Relaxed surfaces of CaY3CuAu3Si4 (P63/mmc)

Miller indices refer to the conventional cell with roughly a = 8.4 Å, c = 8.0 Å. A slab's termination, or an adsorbate's site, needn't be the most stable one. Unless it was free, the lattice is the bulk crystal's, which may come from another functional.

A (10-11) slab (12 Au, 4 Ca, 4 Cu, 16 Si and 12 Y atoms), relaxed in r2SCAN with the first 24 atoms held:
48
Lattice="8.4313 0 0 4.2156 10.8014 0 0 0 24.3541" pbc="T T F"
Si 8.431 4.041 10.34
Si 4.216 4.12 10.254
Au 6.345 9.45 10.331
Au 10.518 9.45 10.331
Ca 4.216 0.93 10.789
Y 8.431 0.93 10.789
Y 6.323 6.33 10.789
Y 10.539 6.33 10.789
Au 2.129 3.21 11.246
Au 6.302 3.21 11.246
Si 4.216 8.619 11.237
Si 8.431 8.54 11.323
Au 4.216 6.957 13.049
Cu 8.431 6.974 13.031
Si 2.006 1.534 13.074
Si 6.425 1.534 13.074
Ca 4.216 3.862 13.479
Y 8.431 3.862 13.479
Y 6.323 9.263 13.479
Y 10.539 9.263 13.479
Au 4.216 0.767 13.909
Cu 8.431 0.751 13.927
Si 6.425 6.191 13.884
Si 10.438 6.191 13.884
Au 4.216 0.977 7.8
Si 6.219 6.377 7.78
Si 10.644 6.377 7.78
Cu 8.431 0.988 7.861
Ca 8.431 8.63 8.043
Y 4.216 8.54 8.179
Y 2.122 3.295 8.279
Y 6.309 3.295 8.279
Si 2.002 0.214 8.377
Si 6.43 0.214 8.377
Cu 4.216 5.513 8.437
Au 8.431 5.57 8.372
Au 2.108 4.634 15.829
Au 6.323 4.634 15.829
Si 4.216 10.175 15.784
Si 8.431 9.987 15.869
Y 8.431 6.88 15.979
Y 2.091 1.593 16.106
Y 6.341 1.593 16.106
Ca 4.216 6.846 16.117
Si 4.216 3.629 16.505
Si 8.431 3.645 16.518
Au 6.285 9.197 16.473
Au 10.577 9.197 16.473

A (11-22) slab (24 Au, 8 Ca, 8 Cu, 32 Si and 24 Y atoms), relaxed in r2SCAN with the first 36 atoms held:
96
Lattice="11.5949 0 0 0 14.6034 0 0 0 26.8757" pbc="T T F"
Si 5.371 8.577 11.921
Si 11.169 13.328 11.921
Y 2.399 0 11.991
Ca 8.196 0 11.991
Au 11.079 1.205 12.005
Au 5.282 6.097 12.005
Ca 2.399 7.302 11.991
Y 8.196 7.302 11.991
Au 11.11 8.506 11.976
Au 5.313 13.399 11.976
Si 5.224 1.276 12.061
Si 11.021 6.026 12.061
Cu 3.765 2.434 13.438
Si 9.562 2.551 13.438
Y 0.866 3.651 13.438
Y 6.663 3.651 13.438
Si 3.765 4.751 13.438
Cu 9.562 4.868 13.438
Au 3.765 9.711 13.438
Si 9.562 9.736 13.438
Y 0.866 10.953 13.438
Y 6.663 10.953 13.438
Si 3.765 12.169 13.438
Au 9.562 12.194 13.438
Si 2.306 1.276 14.815
Si 8.103 6.026 14.815
Y 5.131 0 14.885
Ca 10.928 0 14.885
Au 8.045 1.205 14.87
Au 2.247 6.097 14.87
Ca 5.131 7.302 14.885
Y 10.928 7.302 14.885
Au 8.014 8.506 14.899
Au 2.217 13.399 14.899
Si 2.158 8.577 14.954
Si 7.956 13.328 14.954
Si 4.282 9.634 7.612
Si 10.08 12.271 7.612
Au 9.796 9.897 7.761
Y 6.89 10.802 7.839
Y 1.092 11.103 7.839
Au 3.998 12.008 7.761
Au 2.505 8.582 8.916
Au 8.302 13.323 8.916
Y 5.349 7.372 9.144
Ca 11.228 7.38 9.116
Si 8.269 8.546 9.083
Si 2.472 13.359 9.083
Ca 5.431 14.525 9.116
Y 11.147 14.534 9.144
Si 8.475 1.151 9.215
Si 2.678 6.151 9.215
Au 2.444 1.155 9.286
Au 8.241 6.147 9.286
Au 6.74 2.338 10.423
Au 0.942 4.964 10.423
Si 0.926 2.56 10.489
Si 6.724 4.742 10.489
Cu 6.822 9.721 10.528
Si 1.031 9.838 10.534
Si 6.828 12.067 10.534
Cu 1.024 12.184 10.528
Y 9.604 3.584 10.58
Y 3.806 3.717 10.58
Y 3.908 10.914 10.584
Y 9.706 10.991 10.584
Y 3.788 3.515 16.148
Y 9.586 3.787 16.148
Y 9.516 10.854 16.281
Y 3.719 11.051 16.281
Cu 0.751 9.702 16.389
Si 6.548 9.942 16.367
Si 0.75 11.963 16.367
Cu 6.548 12.203 16.389
Au 0.75 2.354 16.455
Au 6.547 4.947 16.455
Si 6.75 2.417 16.704
Si 0.952 4.885 16.704
Au 5.003 8.453 17.544
Au 10.801 13.453 17.544
Si 10.763 8.523 17.617
Si 4.966 13.382 17.617
Y 2.003 7.471 17.654
Y 7.8 14.434 17.654
Ca 7.908 7.406 17.852
Ca 2.11 14.499 17.852
Au 4.905 1.218 17.976
Si 10.502 1.229 17.959
Si 4.705 6.073 17.959
Au 10.702 6.084 17.976
Cu 8.564 2.536 18.352
Cu 2.767 4.766 18.352
Si 3.09 2.577 19.039
Si 8.888 4.724 19.039
Y 0.166 3.403 19.181
Y 5.963 3.898 19.181

A (10-12) slab (18 Au, 6 Ca, 6 Cu, 24 Si and 18 Y atoms), relaxed in r2SCAN with the first 28 atoms held:
72
Lattice="8.4313 0 0 0 16.6317 0 0 0 25.7833" pbc="T T F"
Ca 0 3.809 11.144
Y 4.216 3.809 11.144
Y 0 12.125 11.144
Ca 4.216 12.125 11.144
Si 4.216 6.899 11.727
Si 0 7.002 11.671
Cu 0 15.215 11.727
Au 4.216 15.193 11.739
Au 2.087 5.819 12.315
Au 6.345 5.819 12.315
Si 2.006 14.197 12.281
Si 6.425 14.197 12.281
Y 2.108 0.604 12.892
Y 6.323 0.604 12.892
Y 2.108 8.92 12.892
Y 6.323 8.92 12.892
Si 2.209 3.642 13.502
Si 6.222 3.642 13.502
Au 2.129 12.02 13.468
Au 6.302 12.02 13.468
Au 0 2.646 14.045
Cu 4.216 2.625 14.056
Si 4.216 10.838 14.113
Si 0 10.94 14.056
Ca 0 5.714 14.639
Y 4.216 5.714 14.639
Y 0 14.03 14.639
Ca 4.216 14.03 14.639
Ca 4.216 10.441 7.791
Y 4.216 2.216 7.875
Si 4.216 13.443 8.324
Au 0 4.819 8.362
Cu 4.216 5.101 8.462
Si 0 13.538 8.591
Si 2.24 4.061 8.735
Si 6.192 4.061 8.735
Au 2.081 12.277 8.776
Au 6.35 12.277 8.776
Y 2.064 6.924 9.535
Y 6.367 6.924 9.535
Y 2.116 15.262 9.48
Y 6.316 15.262 9.48
Au 2.028 1.788 9.835
Au 6.403 1.788 9.835
Si 1.999 10.02 9.88
Si 6.432 10.02 9.88
Si 4.216 0.728 10.448
Au 4.216 9.012 10.439
Cu 0 9.005 10.476
Si 0 0.617 10.563
Si 0 0.429 15.18
Si 4.216 0.603 15.275
Cu 4.216 8.845 15.326
Au 0 8.844 15.372
Si 2.173 7.855 15.91
Si 6.258 7.855 15.91
Au 2.104 16.052 15.941
Au 6.327 16.052 15.941
Y 2.149 10.927 16.232
Y 6.282 10.927 16.232
Y 2.165 2.6 16.31
Y 6.266 2.6 16.31
Au 2.042 5.565 16.995
Au 6.389 5.565 16.995
Si 2.061 13.794 16.986
Si 6.37 13.794 16.986
Si 0 4.273 17.228
Cu 0 13.001 17.384
Si 4.216 4.429 17.462
Au 4.216 12.825 17.507
Y 4.216 7.355 17.834
Ca 4.216 15.763 18.011

A (0001) slab (12 Au, 4 Ca, 4 Cu, 16 Si and 12 Y atoms), relaxed in r2SCAN with the first 24 atoms held:
48
Lattice="8.4313 0 0 -4.2156 7.3017 0 0 0 29.2293" pbc="T T F"
Au 2.087 1.205 11.63
Au 6.345 1.205 11.63
Si 4.216 2.434 11.63
Si 0 2.551 11.63
Cu 0 4.868 11.63
Au 4.216 4.892 11.63
Si -2.006 6.026 11.63
Si 2.006 6.026 11.63
Ca 0 0 13.62
Y 4.216 0 13.62
Y -2.108 3.651 13.62
Y 2.108 3.651 13.62
Si 2.209 1.276 15.61
Si 6.222 1.276 15.61
Au 0 2.409 15.61
Cu 4.216 2.434 15.61
Si 4.216 4.751 15.61
Si 0 4.868 15.61
Au -2.129 6.097 15.61
Au 2.129 6.097 15.61
Ca 0 0 17.599
Y 4.216 0 17.599
Y -2.108 3.651 17.599
Y 2.108 3.651 17.599
Au 0 2.382 7.626
Au -2.153 6.111 7.626
Au 2.153 6.111 7.626
Si 0 4.868 7.735
Si 2.198 1.269 7.763
Si 6.233 1.269 7.763
Si 4.216 4.764 7.763
Cu 4.216 2.434 7.877
Ca 0 0 9.626
Y -2.08 3.667 9.567
Y 2.08 3.667 9.567
Y 0 7.27 9.567
Cu 0 4.868 19.43
Si 0 2.51 19.596
Si -2.042 6.047 19.596
Si 2.042 6.047 19.596
Au 2.137 1.234 19.678
Au 6.294 1.234 19.678
Au 4.216 4.834 19.678
Si 4.216 2.434 20.274
Y -1.872 3.787 21.38
Y 1.872 3.787 21.38
Y 0 7.03 21.38
Ca 0 0 21.46
